Relaxed structures from a DFT study of these cases:
- tetrakis(dimethylamido)hafnium adsorbed on a full inhibitor layer of acetylacetone (enol) (bound by Hacac + OH* → C5H7O2* + H2O; 2.0 per nm²) on amorphous TiO2 with 4.1 OH per nm²
- the reaction O-H* + Hf(NMe2)4 → O-Hf(NMe2)3* + HNMe2 (Hf(NMe2)4 = tetrakis(dimethylamido)hafnium) at a full inhibitor layer of acetylacetone (enol) (bound by Hacac + OH* → C5H7O2* + H2O; 2.0 per nm²) on amorphous TiO2 with 4.1 OH per nm²
- tetrakis(dimethylamido)hafnium adsorbed on a full inhibitor layer of acetylacetone (enol) (bound by Hacac + OH* → C5H7O2* + H2O; 2.0 per nm²), less one molecule per cell, on amorphous TiO2 with 4.1 OH per nm²
- the reaction O-H* + Hf(NMe2)4 → O-Hf(NMe2)3* + HNMe2 (Hf(NMe2)4 = tetrakis(dimethylamido)hafnium) at a full inhibitor layer of acetylacetone (enol) (bound by Hacac + OH* → C5H7O2* + H2O; 2.0 per nm²), less one molecule per cell, on amorphous TiO2 with 4.1 OH per nm²
- the reaction [C5H7O2]* + Hf(NMe2)4 → NMe2* + [C5H7O2]Hf(NMe2)3* (Hf(NMe2)4 = tetrakis(dimethylamido)hafnium) at a full inhibitor layer of acetylacetone (enol) (bound by Hacac + OH* → C5H7O2* + H2O; 2.0 per nm²), less one molecule per cell, on amorphous TiO2 with 4.1 OH per nm²

They can include metastable forms and reference structures, such as a clean host or a free molecule. Learned potentials proposed many of the starting structures, and made any amorphous part.

A slab (C23H48HfN4O78Ti36), relaxed in r2SCAN+rVV10 with the first 47 atoms held:
190
Lattice="13 0 0 -6.5 11.2583 0 0 0 30" pbc="T T F"
O 7.145 3.862 6
O -3.152 5.491 6.403
O 4.19 3.112 6.476
O 3.922 0.177 6.751
Ti 8.773 4.061 6.781
O -2.293 8.465 6.923
O 9.6 2.466 7.042
Ti 5.65 3.967 7.07
Ti -2.344 6.75 7.475
Ti 3.905 1.723 7.724
O 5.365 5.664 7.66
Ti -2.189 10.043 7.885
O -0.652 6.258 7.987
Ti 9.406 1.253 8.396
O 8.118 4.448 8.43
O 4.618 8.38 8.356
O 4.009 11.092 8.418
O 5.609 2.754 8.466
O 7.615 0.843 8.588
O 2.293 1.978 8.579
O -0.467 9.516 8.633
O -3.709 9.711 8.83
Ti 5.281 6.845 9.042
O 4.681 0.531 9.054
O -3.212 6.684 9.059
O 7.301 7.459 9.077
O 1.489 4.777 9.332
O 6.505 10.214 9.357
Ti 4.756 9.804 9.48
Ti 6.247 1.338 9.596
Ti 8.244 5.801 9.605
Ti 0.101 5.889 9.558
Ti -5.105 9.102 9.731
O 9.809 2.031 9.945
O 3.756 6.204 9.909
Ti 1.299 1.832 10.098
Ti 0.307 9.35 10.187
O 2.165 9.78 10.227
O -0.526 1.768 10.281
O 6.402 5.481 10.282
O 0.693 7.411 10.531
Ti 2.87 4.807 10.566
O -1.097 5.112 10.661
O 4.293 3.589 10.766
O 5.373 8.192 10.752
O -0.17 11.157 10.923
O 1.778 0.325 10.963
Ti 10.981 1.426 11.194
O 6.796 2.561 11.157
O 8.887 5.042 11.16
O 1.814 3.086 11.33
O -1.394 9.003 11.253
O 4.4 10.736 11.273
Ti 5.8 4.245 11.441
O -4.394 8.835 11.465
Ti -2.461 4.976 11.823
Ti 2.668 10.125 11.966
O 10.734 3.083 12.115
O 1.911 5.517 12.104
O 8.844 0.769 12.204
O 3.113 8.113 12.228
O 4.605 5.558 12.263
Ti 1.521 7.311 12.303
Ti -2.801 8.626 12.332
Ti 5.086 7.47 12.355
O 0.944 9.363 12.425
O -2.435 6.789 12.508
Ti 2.131 0.051 12.745
Ti -0.707 10.458 12.659
Ti 7.549 1.872 12.757
O -2.678 10.636 12.783
O 6.809 6.932 12.966
O 11.853 1.192 13.135
Ti 1.843 3.384 13.192
O 5.547 9 13.32
O 6.164 3.968 13.407
O 6.341 0.755 13.477
O 2.14 1.638 13.563
O -5.608 10.407 13.746
Ti -1.456 3.048 13.847
O -2.247 4.761 13.774
O -1.118 9.067 13.887
O 3.453 10.262 13.883
Ti 5.331 10.771 13.866
O 0.239 3.681 13.961
O 0.696 7.024 14.044
Ti 7.303 8.347 13.98
O 8.395 2.926 14.112
Ti 4.616 5.077 14.102
O -3.781 8.191 14.071
O 3.153 4.041 14.24
H 0.482 6.091 14.204
O 4.324 6.873 14.304
Ti -2.917 6.477 14.395
Ti 7.292 4.404 14.999
O 8.566 5.646 15.051
Ti -0.385 8.302 15.373
O 10.894 2.519 15.46
O -1.582 6.818 15.488
O 1.237 9.3 15.512
O 8.699 0.637 15.566
O 5.767 5.219 15.61
O 6.657 7.981 15.604
Ti 2.828 10.057 15.655
O 5.212 11.097 15.667
Ti 9.087 2.287 15.802
H 6.15 0.056 15.901
H 11.632 0.796 15.851
H 5.889 1.793 16.047
Ti 4.968 7.283 16.055
O 3.968 8.725 16.264
O -1.775 9.34 16.362
O 7.631 3.377 16.539
O 3.36 6.017 16.477
C 5.876 0.85 16.59
H 1.864 3.963 16.752
H 4.869 0.664 16.95
H -4.487 9.047 16.964
H 0.839 5.361 17.059
H -3.791 10.655 17.104
H 7.725 0.667 17.338
O 0.097 7.701 17.306
H 7.977 5.711 17.395
C -2.426 9.043 17.42
H -1.184 3.679 17.512
C 1.658 4.763 17.467
C -3.783 9.657 17.545
H 4.458 2.74 17.592
C 2.875 5.629 17.574
N 6.814 0.894 17.735
O 2.971 10.729 17.698
O 9.485 2.284 17.803
O 5.402 6.909 17.932
H -3.434 5.998 18.112
H 0.044 10.087 18.082
C 10.686 2.088 18.296
C 8.492 5.892 18.333
C -0.643 7.643 18.338
H 1.363 4.339 18.425
C -1.92 8.211 18.415
C 3.981 10.868 18.431
C -1.508 3.326 18.497
C 11.162 0.846 18.623
H 5.408 9.319 18.621
H -4.13 9.686 18.577
C 0.044 11.023 18.64
C 4.305 2.675 18.67
H 8.14 6.869 18.699
Hf 7.433 3 18.77
C 3.445 5.943 18.823
H 4.007 1.641 18.917
H 3.448 3.314 18.908
H -2.141 4.108 18.922
C 4.71 6.506 18.935
H 12.112 0.801 19.141
H -0.634 3.151 19.121
H 3.784 8.882 19.149
H -0.928 11.155 19.118
C 4.522 9.681 19.152
N 8.226 4.847 19.307
H -2.497 8.068 19.317
N 5.475 3.107 19.406
H -0.099 5.867 19.375
H 0.818 10.978 19.402
C -0.077 6.947 19.54
H 2.952 5.601 19.721
H 0.968 7.235 19.662
H 4.817 9.942 20.17
H 6.183 5.885 20.282
C 5.392 6.64 20.255
H 5.872 7.616 20.322
H -0.643 7.173 20.442
N 8.078 2.092 20.521
H 10.034 2.885 20.567
C 8.708 5.275 20.602
H 9.809 5.377 20.627
C 5.102 3.414 20.771
H 4.339 4.202 20.812
H 8.309 6.267 20.869
H 6.271 1.113 20.996
C 9.393 2.201 21.118
H 4.717 6.493 21.096
H 9.902 1.227 21.178
H 4.671 2.537 21.28
C 7.268 1.269 21.399
H 5.965 3.742 21.354
H 8.42 4.573 21.385
H 7.727 0.278 21.556
H 9.323 2.586 22.149
H 7.167 1.728 22.395

A slab (C21H41HfN3O78Ti36), relaxed in r2SCAN+rVV10 with the first 47 atoms held:
180
Lattice="13 0 0 -6.5 11.2583 0 0 0 30" pbc="T T F"
O 7.145 3.862 6
O -3.152 5.491 6.403
O 4.19 3.112 6.476
O 3.922 0.177 6.751
Ti 8.773 4.061 6.781
O -2.293 8.465 6.923
O 9.6 2.466 7.042
Ti 5.65 3.967 7.07
Ti -2.344 6.75 7.475
Ti 3.905 1.723 7.724
O 5.365 5.664 7.66
Ti -2.189 10.043 7.885
O -0.652 6.258 7.987
Ti 9.406 1.253 8.396
O 8.118 4.448 8.43
O 4.618 8.38 8.356
O 4.009 11.092 8.418
O 5.609 2.754 8.466
O 7.615 0.843 8.588
O 2.293 1.978 8.579
O -0.467 9.516 8.633
O -3.709 9.711 8.83
Ti 5.281 6.845 9.042
O 4.681 0.531 9.054
O -3.212 6.684 9.059
O 7.301 7.459 9.077
O 1.489 4.777 9.332
O 6.505 10.214 9.357
Ti 4.756 9.804 9.48
Ti 6.247 1.338 9.596
Ti 8.244 5.801 9.605
Ti 0.101 5.889 9.558
Ti -5.105 9.102 9.731
O 9.809 2.031 9.945
O 3.756 6.204 9.909
Ti 1.299 1.832 10.098
Ti 0.307 9.35 10.187
O 2.165 9.78 10.227
O -0.526 1.768 10.281
O 6.402 5.481 10.282
O 0.693 7.411 10.531
Ti 2.87 4.807 10.566
O -1.097 5.112 10.661
O 4.293 3.589 10.766
O 5.373 8.192 10.752
O -0.17 11.157 10.923
O 1.778 0.325 10.963
O 6.795 2.56 11.148
Ti 10.983 1.426 11.195
O 8.896 5.047 11.162
O -1.402 8.997 11.236
O 1.815 3.087 11.327
O 4.401 10.734 11.269
Ti 5.8 4.244 11.432
O -4.387 8.842 11.465
Ti -2.455 4.98 11.834
Ti 2.676 10.109 11.965
O 10.743 3.086 12.119
O 1.911 5.521 12.099
O 8.843 0.754 12.197
O 3.114 8.116 12.237
O 4.607 5.561 12.261
Ti 1.514 7.309 12.306
Ti -2.788 8.623 12.334
Ti 5.09 7.474 12.358
O 0.941 9.365 12.421
O -2.438 6.785 12.529
Ti 2.129 0.031 12.741
Ti 7.548 1.854 12.739
Ti -0.707 10.467 12.66
O -2.675 10.641 12.774
O 6.807 6.92 12.997
O 11.867 1.186 13.123
Ti 1.839 3.36 13.187
O 5.551 8.998 13.325
O 6.17 3.975 13.391
O 6.336 0.753 13.49
O 2.128 1.616 13.561
O -2.233 4.764 13.798
O -1.144 9.046 13.848
O -5.6 10.388 13.76
Ti -1.457 3.044 13.854
O 3.47 10.282 13.899
Ti 5.354 10.775 13.873
O 0.243 3.669 13.968
O 0.67 7.019 14.03
Ti 7.289 8.335 14.019
O 8.425 2.921 14.054
Ti 4.608 5.081 14.095
O -3.801 8.178 14.086
O 3.167 4.015 14.207
H 0.457 6.087 14.195
O 4.324 6.878 14.299
Ti -2.916 6.482 14.423
Ti 7.288 4.414 14.947
O 8.59 5.623 15.122
O 10.885 2.453 15.442
Ti -0.382 8.356 15.36
O 1.265 9.268 15.444
O -1.609 6.887 15.525
O 8.594 0.604 15.566
O 5.781 5.224 15.593
O 6.616 7.973 15.641
Ti 9.061 2.227 15.734
Ti 2.824 10.06 15.653
O 5.271 11.106 15.669
H 11.658 0.807 15.838
Ti 4.929 7.256 16.068
H 5.276 2.35 16.177
O 3.938 8.704 16.274
O -1.662 9.55 16.315
O 7.562 3.275 16.421
H 1.612 4.055 16.384
O 3.277 5.97 16.355
H 3.807 3.079 16.842
H 0.648 5.423 16.931
H -3.688 10.897 16.893
H -4.411 9.295 16.966
H 4.177 1.374 17.149
C 4.625 2.375 17.052
C 1.465 4.75 17.212
O 0.084 7.8 17.301
C 2.708 5.561 17.403
C -2.343 9.305 17.367
C -3.685 9.961 17.449
O 3.111 10.855 17.643
O 9.455 2.424 17.764
H -1.614 4.182 17.937
H 8.274 5.531 17.969
O 5.237 6.799 17.968
H 1.187 4.204 18.112
H 5.645 9.544 18.114
N 5.357 2.737 18.248
C -0.66 7.812 18.329
C 4.147 11.013 18.326
C 10.61 2.26 18.377
C -1.9 8.46 18.385
Hf 7.377 2.91 18.499
H -4.005 10.12 18.479
C 11.179 1.045 18.642
H 5.879 0.21 18.734
C 3.212 5.815 18.69
C -1.741 3.531 18.808
C 4.476 6.347 18.898
C 4.89 9.829 18.854
H 4.212 8.988 18.966
C 8.341 5.641 19.059
H 0.776 10.469 19.149
H 12.113 1.059 19.189
H 3.612 3.283 19.312
H -0.778 3.36 19.285
H 9.39 5.877 19.295
H -0.029 6.031 19.309
H 7.735 6.519 19.318
H -2.495 8.373 19.282
C 4.502 2.646 19.413
C 6.648 0.048 19.49
H 10.593 4.052 19.501
H 2.666 5.447 19.547
C -0.138 7.094 19.538
H 4.148 1.613 19.573
N 7.435 1.249 19.687
N 7.887 4.44 19.747
H 0.86 7.471 19.77
H 5.397 10.059 19.792
H 5.033 2.953 20.319
H 5.79 5.529 20.31
C 5.064 6.347 20.272
H -0.79 7.212 20.402
H -0.347 10.989 20.423
H 9.078 0.155 20.468
H 5.601 7.278 20.457
C 8.45 1.031 20.694
H 9.114 1.895 20.79
H 4.309 6.188 21.04
C 8.044 4.541 21.179
H 9.105 4.636 21.466
H 7.531 5.423 21.591
H 7.996 0.851 21.682
H 7.64 3.655 21.673

A slab (C23H48HfN4O78Ti36), relaxed in r2SCAN+rVV10 with the first 47 atoms held:
190
Lattice="13 0 0 -6.5 11.2583 0 0 0 30" pbc="T T F"
O 7.145 3.862 6
O -3.152 5.491 6.403
O 4.19 3.112 6.476
O 3.922 0.177 6.751
Ti 8.773 4.061 6.781
O -2.293 8.465 6.923
O 9.6 2.466 7.042
Ti 5.65 3.967 7.07
Ti -2.344 6.75 7.475
Ti 3.905 1.723 7.724
O 5.365 5.664 7.66
Ti -2.189 10.043 7.885
O -0.652 6.258 7.987
Ti 9.406 1.253 8.396
O 8.118 4.448 8.43
O 4.618 8.38 8.356
O 4.009 11.092 8.418
O 5.609 2.754 8.466
O 7.615 0.843 8.588
O 2.293 1.978 8.579
O -0.467 9.516 8.633
O -3.709 9.711 8.83
Ti 5.281 6.845 9.042
O 4.681 0.531 9.054
O -3.212 6.684 9.059
O 7.301 7.459 9.077
O 1.489 4.777 9.332
O 6.505 10.214 9.357
Ti 4.756 9.804 9.48
Ti 6.247 1.338 9.596
Ti 8.244 5.801 9.605
Ti 0.101 5.889 9.558
Ti -5.105 9.102 9.731
O 9.809 2.031 9.945
O 3.756 6.204 9.909
Ti 1.299 1.832 10.098
Ti 0.307 9.35 10.187
O 2.165 9.78 10.227
O -0.526 1.768 10.281
O 6.402 5.481 10.282
O 0.693 7.411 10.531
Ti 2.87 4.807 10.566
O -1.097 5.112 10.661
O 4.293 3.589 10.766
O 5.373 8.192 10.752
O -0.17 11.157 10.923
O 1.778 0.325 10.963
Ti 10.982 1.432 11.2
O 6.786 2.551 11.167
O 8.906 5.045 11.159
O -1.395 8.984 11.192
O 4.405 10.739 11.267
O 1.793 3.078 11.353
Ti 5.802 4.24 11.439
O -4.367 8.804 11.437
Ti -2.451 4.945 11.838
Ti 2.682 10.116 11.948
O 1.898 5.529 12.084
O 8.827 0.747 12.221
O 10.632 3.058 12.173
O 4.603 5.556 12.271
Ti 1.504 7.302 12.31
O 3.109 8.132 12.274
Ti -2.77 8.598 12.302
Ti 5.073 7.469 12.352
O 0.945 9.369 12.409
O -2.428 6.763 12.513
Ti -0.7 10.445 12.631
Ti 2.182 0.056 12.721
O -2.637 10.641 12.737
Ti 7.546 1.868 12.789
O 6.808 6.914 12.936
O 11.88 1.209 13.069
Ti 1.777 3.342 13.229
O 5.555 8.974 13.347
O 6.169 3.947 13.39
O 6.396 0.673 13.566
O 2.152 1.611 13.597
O -5.54 10.329 13.637
O -2.222 4.759 13.819
O -1.147 8.976 13.755
Ti 5.483 10.797 13.798
Ti -1.589 2.984 13.936
O 3.545 10.36 13.916
O 0.167 3.558 14.021
O 0.607 6.955 13.991
Ti 7.307 8.29 13.971
Ti 4.615 5.052 14.107
H 0.332 6.033 14.114
O -3.779 8.184 14.052
O 3.117 4.051 14.214
O 8.269 2.734 14.271
O 4.337 6.855 14.325
Ti -2.916 6.486 14.39
H 7.449 0.419 14.932
O 8.526 5.655 14.918
Ti 7.332 4.347 14.979
Ti -0.428 8.341 15.312
O 1.307 9.114 15.31
O 10.651 2.342 15.45
O 8.233 0.417 15.524
O -1.627 6.906 15.547
Ti 2.827 9.983 15.543
O 5.737 11.234 15.521
O 5.775 5.175 15.606
O 6.649 7.943 15.62
H 11.846 0.849 15.723
O -1.69 9.739 16.035
Ti 4.979 7.262 16.067
Ti 8.924 2.025 16.257
O 3.963 8.754 16.258
O 3.323 6.026 16.444
H 1.445 4.432 16.539
H -4.327 10.201 16.487
H 3.189 0.368 16.594
O 7.731 3.466 16.586
H 5.989 1.572 16.695
H -0.031 11.168 17.046
O 10.076 0.248 17.055
C -2.349 9.803 17.126
C -3.555 10.687 17.094
H 4.973 3.465 17.233
H 9.742 5.292 17.208
H 0.526 5.8 17.193
O -0.079 8.107 17.324
C 1.367 5.123 17.378
H 8.914 6.853 17.366
C 6.369 0.91 17.475
C 2.621 5.933 17.483
H 5.743 9.812 17.603
C 11.025 0.258 17.922
O 9.79 2.894 17.918
C 9.359 6.015 17.926
N 7.651 1.368 18.009
O 5.19 7.053 18.024
H -3.958 10.878 18.087
C 4.567 3.375 18.241
H 5.614 0.855 18.271
H 4.083 2.389 18.337
H 3.776 4.123 18.335
H 1.173 4.58 18.302
C -0.816 8.345 18.334
C -1.978 9.118 18.282
H -1.121 4.53 18.381
C 5.107 10.23 18.386
H 1.792 10.629 18.373
C 11.539 1.432 18.49
C 10.924 2.672 18.479
H -2.78 6.434 18.475
H 4.309 9.51 18.557
C 2.999 6.512 18.712
Hf 7.599 3.504 18.835
N 8.408 5.406 18.818
C 8.1 0.312 18.909
C 4.288 6.969 18.938
H -0.572 1.326 19.095
C -1.458 3.842 19.16
H -2.568 9.239 19.179
N 5.584 3.588 19.254
H 7.426 7.219 19.279
H 5.69 10.378 19.293
H 8.999 0.603 19.454
H -0.209 6.695 19.537
H 7.319 0.087 19.646
H 2.33 6.422 19.557
C -0.352 7.773 19.64
H -2.217 4.373 19.732
H -0.616 3.562 19.79
C 7.94 6.384 19.775
H 0.621 8.206 19.886
C 4.7 7.34 20.332
H 5.47 8.107 20.313
H 8.779 6.81 20.356
H -1.055 7.972 20.447
H 7.246 5.932 20.488
C 4.954 3.675 20.554
H 4.147 4.423 20.555
N 8.139 3.117 20.798
H 5.118 6.462 20.828
H 4.488 2.719 20.851
H 3.843 7.679 20.914
H 6.722 1.569 20.977
H 9.448 4.712 21.172
H 5.679 3.946 21.322
C 7.537 2.026 21.54
C 9.083 3.804 21.65
H 8.261 1.234 21.791
H 9.952 3.176 21.91
H 7.115 2.385 22.492
H 8.613 4.096 22.604

A slab (C23H48HfN4O78Ti36), relaxed in r2SCAN+rVV10 with the first 47 atoms held:
190
Lattice="13 0 0 -6.5 11.2583 0 0 0 30" pbc="T T F"
O 7.145 3.862 6
O -3.152 5.491 6.403
O 4.19 3.112 6.476
O 3.922 0.177 6.751
Ti 8.773 4.061 6.781
O -2.293 8.465 6.923
O 9.6 2.466 7.042
Ti 5.65 3.967 7.07
Ti -2.344 6.75 7.475
Ti 3.905 1.723 7.724
O 5.365 5.664 7.66
Ti -2.189 10.043 7.885
O -0.652 6.258 7.987
Ti 9.406 1.253 8.396
O 8.118 4.448 8.43
O 4.618 8.38 8.356
O 4.009 11.092 8.418
O 5.609 2.754 8.466
O 7.615 0.843 8.588
O 2.293 1.978 8.579
O -0.467 9.516 8.633
O -3.709 9.711 8.83
Ti 5.281 6.845 9.042
O 4.681 0.531 9.054
O -3.212 6.684 9.059
O 7.301 7.459 9.077
O 1.489 4.777 9.332
O 6.505 10.214 9.357
Ti 4.756 9.804 9.48
Ti 6.247 1.338 9.596
Ti 8.244 5.801 9.605
Ti 0.101 5.889 9.558
Ti -5.105 9.102 9.731
O 9.809 2.031 9.945
O 3.756 6.204 9.909
Ti 1.299 1.832 10.098
Ti 0.307 9.35 10.187
O 2.165 9.78 10.227
O -0.526 1.768 10.281
O 6.402 5.481 10.282
O 0.693 7.411 10.531
Ti 2.87 4.807 10.566
O -1.097 5.112 10.661
O 4.293 3.589 10.766
O 5.373 8.192 10.752
O -0.17 11.157 10.923
O 1.778 0.325 10.963
Ti 10.983 1.434 11.201
O 6.786 2.549 11.166
O 8.905 5.045 11.159
O -1.394 8.982 11.189
O 4.406 10.74 11.271
O 1.793 3.078 11.353
Ti 5.805 4.238 11.438
O -4.364 8.806 11.436
Ti -2.451 4.946 11.838
Ti 2.681 10.117 11.95
O 1.899 5.528 12.085
O 8.824 0.748 12.223
O 10.629 3.06 12.173
O 4.607 5.554 12.272
Ti 1.504 7.301 12.31
O 3.108 8.134 12.277
Ti -2.767 8.599 12.3
Ti 5.074 7.468 12.352
O 0.944 9.372 12.41
O -2.429 6.764 12.511
Ti -0.698 10.449 12.631
Ti 2.183 0.057 12.719
O -2.633 10.645 12.733
Ti 7.545 1.871 12.793
O 6.809 6.916 12.932
O 11.882 1.214 13.066
Ti 1.781 3.344 13.229
O 6.18 3.942 13.387
O 5.553 8.972 13.35
O 6.399 0.673 13.569
O 2.153 1.611 13.596
O -5.541 10.329 13.633
O -2.217 4.762 13.82
O -1.149 8.978 13.756
Ti 5.483 10.798 13.791
Ti -1.584 2.987 13.935
O 3.545 10.363 13.916
O 0.171 3.56 14.02
O 0.606 6.955 13.989
Ti 7.307 8.291 13.971
Ti 4.623 5.047 14.108
H 0.32 6.036 14.107
O -3.779 8.186 14.05
O 3.124 4.05 14.215
O 8.27 2.726 14.282
O 4.34 6.85 14.331
Ti -2.916 6.489 14.388
H 7.454 0.42 14.946
O 8.526 5.655 14.907
Ti 7.339 4.341 14.983
Ti -0.427 8.345 15.311
O 1.31 9.114 15.305
O 10.657 2.344 15.449
O 8.236 0.415 15.542
O -1.626 6.913 15.545
Ti 2.829 9.983 15.541
O 5.738 11.241 15.511
O 5.78 5.162 15.607
O 6.653 7.939 15.619
H 11.841 0.855 15.709
O -1.672 9.753 16.042
Ti 4.98 7.265 16.069
Ti 8.937 2.026 16.267
O 3.967 8.756 16.26
O 3.334 6.029 16.462
H -4.286 10.279 16.485
H 3.258 0.422 16.639
O 7.753 3.473 16.596
H 1.479 4.409 16.591
H 6.005 1.578 16.732
O 10.092 0.253 17.059
C -2.323 9.827 17.137
C -3.512 10.734 17.113
H -0.007 11.175 17.079
H 9.756 5.28 17.178
H 0.549 5.792 17.193
H 5.019 3.49 17.268
H 8.941 6.848 17.333
O -0.073 8.105 17.323
C 1.389 5.123 17.41
C 6.394 0.917 17.509
C 2.638 5.939 17.505
H 5.764 9.814 17.587
C 11.052 0.263 17.912
O 9.817 2.897 17.921
C 9.393 6.015 17.895
N 7.68 1.378 18.03
O 5.209 7.057 18.026
H -3.922 10.912 18.107
H 5.647 0.862 18.312
C 4.617 3.398 18.278
H 1.185 4.606 18.347
C -0.801 8.35 18.337
C -1.955 9.136 18.291
H 4.134 2.411 18.375
H 3.826 4.146 18.377
H -1.109 4.546 18.363
H -2.734 6.436 18.42
C 5.136 10.236 18.374
H 1.818 10.64 18.403
C 11.577 1.44 18.469
C 10.96 2.678 18.469
H 4.338 9.519 18.557
C 3.022 6.522 18.731
N 8.457 5.423 18.813
C 8.137 0.329 18.934
Hf 7.649 3.521 18.85
C 4.315 6.973 18.948
H -0.524 1.335 19.061
C -1.421 3.848 19.145
H -2.537 9.265 19.192
N 5.638 3.609 19.287
H 7.458 7.23 19.268
H 5.729 10.386 19.275
H 9.045 0.621 19.462
H -0.213 6.695 19.541
H 2.361 6.428 19.581
C -0.334 7.776 19.641
H 7.366 0.114 19.684
H -2.174 4.367 19.738
H -0.563 3.573 19.755
C 8.005 6.414 19.762
H 0.65 8.191 19.874
H 8.857 6.868 20.302
C 4.744 7.333 20.338
H 5.449 8.163 20.317
H 7.347 5.966 20.511
H -1.023 7.992 20.456
C 5.016 3.691 20.591
H 4.214 4.445 20.602
N 8.207 3.157 20.813
H 5.258 6.479 20.784
H 4.546 2.736 20.885
H 6.803 1.599 21.017
H 3.887 7.582 20.963
H 9.502 4.768 21.165
H 5.748 3.953 21.356
C 7.622 2.065 21.567
C 9.144 3.864 21.656
H 8.357 1.281 21.812
H 10.019 3.246 21.924
H 7.209 2.425 22.523
H 8.673 4.165 22.606

A slab (C18H42HfN4O77Ti36), relaxed in r2SCAN+rVV10 with the first 47 atoms held:
178
Lattice="13 0 0 -6.5 11.2583 0 0 0 30" pbc="T T F"
O 7.145 3.862 6
O -3.152 5.491 6.403
O 4.19 3.112 6.476
O 3.922 0.177 6.751
Ti 8.773 4.061 6.781
O -2.293 8.465 6.923
O 9.6 2.466 7.042
Ti 5.65 3.967 7.07
Ti -2.344 6.75 7.475
Ti 3.905 1.723 7.724
O 5.365 5.664 7.66
Ti -2.189 10.043 7.885
O -0.652 6.258 7.987
Ti 9.406 1.253 8.396
O 8.118 4.448 8.43
O 4.618 8.38 8.356
O 4.009 11.092 8.418
O 5.609 2.754 8.466
O 7.615 0.843 8.588
O 2.293 1.978 8.579
O -0.467 9.516 8.633
O -3.709 9.711 8.83
Ti 5.281 6.845 9.042
O 4.681 0.531 9.054
O -3.212 6.684 9.059
O 7.301 7.459 9.077
O 1.489 4.777 9.332
O 6.505 10.214 9.357
Ti 4.756 9.804 9.48
Ti 6.247 1.338 9.596
Ti 8.244 5.801 9.605
Ti 0.101 5.889 9.558
Ti -5.105 9.102 9.731
O 9.809 2.031 9.945
O 3.756 6.204 9.909
Ti 1.299 1.832 10.098
Ti 0.307 9.35 10.187
O 2.165 9.78 10.227
O -0.526 1.768 10.281
O 6.402 5.481 10.282
O 0.693 7.411 10.531
Ti 2.87 4.807 10.566
O -1.097 5.112 10.661
O 4.293 3.589 10.766
O 5.373 8.192 10.752
O -0.17 11.157 10.923
O 1.778 0.325 10.963
O 6.791 2.554 11.123
Ti 10.98 1.441 11.202
O 8.894 5.036 11.157
O -1.385 8.984 11.236
O 4.412 10.736 11.287
O 1.803 3.079 11.351
Ti 5.813 4.23 11.432
O -4.379 8.797 11.436
Ti -2.457 4.967 11.831
Ti 2.672 10.128 11.941
O 1.92 5.52 12.094
O 8.821 0.732 12.162
O 10.687 3.076 12.153
O 4.628 5.559 12.287
Ti 1.502 7.3 12.3
Ti 5.055 7.461 12.34
O 3.107 8.13 12.298
Ti -2.795 8.604 12.319
O 0.939 9.35 12.418
O -2.464 6.779 12.503
Ti 2.181 0.096 12.725
Ti 7.531 1.849 12.75
Ti -0.705 10.431 12.655
O -2.654 10.646 12.745
O 6.787 6.943 12.956
O 11.884 1.223 13.107
Ti 1.831 3.393 13.225
O 5.501 9.016 13.301
O 6.213 3.903 13.356
O 6.372 0.682 13.549
O 2.166 1.653 13.603
O -5.565 10.367 13.611
O -2.208 4.784 13.789
Ti 5.44 10.788 13.789
Ti -1.521 3.033 13.907
O 0.548 6.896 13.937
Ti 7.294 8.347 13.948
O -1.168 9.036 13.869
O 0.214 3.64 13.989
O -3.812 8.195 14.047
O 3.494 10.457 13.976
O 8.387 2.687 14.14
Ti 4.688 5.04 14.127
H 0.312 5.961 14.053
O 3.163 4.081 14.249
Ti -2.974 6.475 14.401
O 4.36 6.846 14.392
Ti 7.376 4.249 14.987
O 8.545 5.609 15.026
H 7.184 0.455 15.223
Ti -0.362 8.228 15.309
O 1.324 9.061 15.283
O 10.725 2.509 15.471
O 5.82 5.058 15.602
O -1.73 6.927 15.556
O 6.606 8.097 15.589
Ti 2.752 10.044 15.584
O 5.758 11.006 15.584
O 7.979 0.426 15.789
H 6.108 10.208 16.016
Ti 9.064 2.009 16.096
Ti 4.936 7.37 16.098
O 3.962 8.846 16.339
H 11.027 0.176 16.429
O 7.781 3.263 16.462
O -1.172 9.573 16.498
O 3.461 6.086 16.711
O 10.09 0.243 16.798
H 2.56 3.441 16.853
H 0.912 1.09 17.003
H 1.409 4.742 17.129
O 0.253 7.379 17.109
C 2.282 4.241 17.548
H -3.301 10.728 17.5
C 3.423 5.204 17.619
H -1.955 3.815 17.7
C -1.595 9.484 17.704
H -5.699 9.964 17.743
H -0.057 2.288 17.857
H 9.443 4.518 17.94
O 5.664 6.943 17.895
C 0.491 1.345 17.987
H 4.641 0.298 18.055
N 9.543 2.411 18.173
C -0.323 7.453 18.23
H 1.579 10.329 18.16
C -2.436 10.634 18.16
C 10.136 3.747 18.3
H 2.251 8.704 18.395
N 12.624 0.306 18.488
H 2.055 3.799 18.517
H 7.569 3.044 18.635
C 4.395 5.096 18.627
C -1.281 8.433 18.556
H 1.329 1.541 18.675
C 5.458 5.986 18.722
C 6.811 10.306 18.67
Hf 10.688 0.662 18.944
C 2.028 9.656 18.9
H 7.891 1.341 18.973
C 8.328 2.347 19.004
H -0.216 5.459 18.952
H 6.116 9.518 18.966
H -2.77 10.524 19.189
H 10.379 3.958 19.35
H 1.187 6.445 19.34
C 0.097 6.457 19.271
H 4.297 4.317 19.37
H 7.442 5.718 19.404
H -5.4 10.379 19.435
N 3.207 10.236 19.498
H -1.689 8.442 19.557
H 1.25 9.459 19.654
C 6.453 5.89 19.836
H 8.565 2.587 20.045
H 4.062 8.402 20.119
H -0.333 6.668 20.248
H -0.207 2.354 20.424
H 6.497 6.845 20.365
H 6.218 5.091 20.536
C 3.753 9.377 20.529
N 10.93 1.47 20.835
H 4.625 9.842 20.998
C -0.932 2.266 21.237
H 3.016 9.181 21.323
H -1.224 3.287 21.536
H 9.142 0.723 21.637
C 9.987 1.353 21.923
H -0.408 1.823 22.1
H 9.589 2.332 22.241
H 10.454 0.902 22.814
